Relaxed crystal structures

Ta4MoTe2 (I4/mmm), relaxed in r2SCAN+rVV10:
{"group": "I4/mmm", "cell": {"a": 3.374, "c": 25.321}, "sites": [["Mo", "2a", 0, 0, 0], ["Ta", "4e", 0, 0, 0.4394], ["Ta", "4e", 0, 0, 0.1229], ["Te", "4e", 0, 0, 0.3147]]}

Ba2PdTe4 (Immm), relaxed in r2SCAN+rVV10:
{"group": "Immm", "cell": {"a": 4.283, "b": 4.999, "c": 22.095}, "sites": [["Pd", "2a", 0, 0, 0], ["Te", "4j", 0.5, 0, 0.0751], ["Ba", "4j", 0.5, 0, 0.3712], ["Te", "4i", 0, 0, 0.2476]]}

Ac2PdSb2Te2 (P4mm), relaxed in r2SCAN+rVV10:
{"group": "P4mm", "cell": {"a": 4.595, "c": 10.16}, "sites": [["Sb", "2c", 0.5, 0, 0], ["Pd", "1b", 0.5, 0.5, 0.1341], ["Ac", "1a", 0, 0, 0.2907], ["Te", "1b", 0.5, 0.5, 0.3974], ["Te", "1a", 0, 0, 0.6347], ["Ac", "1b", 0.5, 0.5, 0.7345]]}

Th2Te5 (I4/mmm), relaxed in r2SCAN+rVV10:
{"group": "I4/mmm", "cell": {"a": 4.486, "c": 22.128}, "sites": [["Te", "2a", 0, 0, 0], ["Th", "4e", 0, 0, 0.1351], ["Te", "4e", 0, 0, 0.3988], ["Te", "4d", 0, 0.5, 0.25]]}

YThTe4I (Pmm2), relaxed in r2SCAN+rVV10:
{"group": "Pmm2", "cell": {"a": 6.181, "b": 4.382, "c": 10.098}, "sites": [["Th", "1a", 0, 0, 0.6], ["Te", "2f", 0.2227, 0.5, 0.7862], ["Te", "1b", 0, 0.5, 0.362], ["Te", "1c", 0.5, 0, 0.5158], ["Y", "1d", 0.5, 0.5, 0.3094], ["I", "1c", 0.5, 0, 0.1005]]}

ScHfTe4I (Pmm2), relaxed in r2SCAN+rVV10:
{"group": "Pmm2", "cell": {"a": 5.879, "b": 4.002, "c": 10.051}, "sites": [["Hf", "1a", 0, 0, 0.6], ["Te", "2f", 0.2339, 0.5, 0.7692], ["Te", "1b", 0, 0.5, 0.3774], ["Te", "1c", 0.5, 0, 0.5027], ["Sc", "1d", 0.5, 0.5, 0.3027], ["I", "1c", 0.5, 0, 0.0968]]}

BaAcTe2F3 (P4mm), relaxed in r2SCAN+rVV10:
{"group": "P4mm", "cell": {"a": 4.648, "c": 7.981}, "sites": [["Te", "2c", 0.5, 0, 0], ["Ba", "1a", 0, 0, 0.3352], ["F", "1b", 0.5, 0.5, 0.3768], ["F", "2c", 0.5, 0, 0.5543], ["Ac", "1b", 0.5, 0.5, 0.676]]}

BaTe6 (P4/mmm), relaxed in r2SCAN+rVV10:
{"group": "P4/mmm", "cell": {"a": 4.397, "c": 13.395}, "sites": [["Ba", "1a", 0, 0, 0], ["Te", "4i", 0, 0.5, 0.2057], ["Te", "2e", 0, 0.5, 0.5]]}

BaSb2Te4 (P4/mmm), relaxed in r2SCAN+rVV10:
{"group": "P4/mmm", "cell": {"a": 4.645, "c": 11.222}, "sites": [["Ba", "1a", 0, 0, 0], ["Te", "4i", 0, 0.5, 0.2294], ["Sb", "2e", 0, 0.5, 0.5]]}

Ba2PdTe4 (Immm), relaxed in r2SCAN+rVV10:
{"group": "Immm", "cell": {"a": 6.421, "b": 8.365, "c": 9.579}, "sites": [["Ba", "4i", 0, 0, 0.245], ["Pd", "2b", 0, 0.5, 0.5], ["Te", "8n", 0.2542, 0.2543, 0]]}

Ba2PdTe4 (Immm), relaxed in PBEsol:
{"group": "Immm", "cell": {"a": 6.353, "b": 8.247, "c": 9.533}, "sites": [["Ba", "4i", 0, 0, 0.2437], ["Pd", "2b", 0, 0.5, 0.5], ["Te", "8n", 0.2536, 0.2565, 0]]}
